Relaxed surfaces of SrSiB2O6 (R-3)

Miller indices refer to the conventional cell with roughly a = 4.7 Å, c = 16.2 Å. A slab's termination, or an adsorbate's site, needn't be the most stable one. Unless it was free, the lattice is the bulk crystal's, which may come from another functional.

A (10-14) slab (8 B, 24 O, 4 Si and 4 Sr atoms), relaxed in r2SCAN:
40
Lattice="4.6874 0 0 0 7.6107 0 0 0 26.224" pbc="T T F"
O 4.515 7.448 8.046
O 1.066 3.749 8.371
B 0.083 1.025 8.572
Sr 2.272 6.564 8.705
O 1.45 1.383 8.757
O 3.397 4.183 8.789
Si 2.353 2.816 9.07
B 0.061 4.348 9.081
O 3.802 1.838 9.2
O 0.436 5.263 10.035
O 2.008 2.959 10.726
O 3.275 6.601 11.142
Sr 4.596 1.774 11.643
B 2.367 4.015 11.564
O 1.005 7.116 11.627
Si 0.007 5.647 11.691
O 3.7 4.168 11.807
B 2.342 7.248 11.919
O 1.426 4.692 12.271
O 2.747 0.587 12.821
O 4.284 5.973 13.403
O 0.918 1.869 13.953
B 0.002 6.923 14.305
O 3.332 2.392 14.417
Si 2.337 0.913 14.533
Sr 2.435 4.786 14.581
O 1.339 7.055 14.597
B 4.664 2.546 14.66
O 3.756 7.57 15.082
O 0.336 3.601 15.498
O 1.908 1.297 16.189
O 3.229 4.723 17.024
B 2.283 2.212 17.143
Si 4.678 3.745 17.154
O 3.634 2.378 17.435
O 0.893 5.177 17.467
Sr 0.072 7.608 17.519
B 2.26 5.535 17.652
O 1.277 2.812 17.853
O 2.516 6.724 18.178
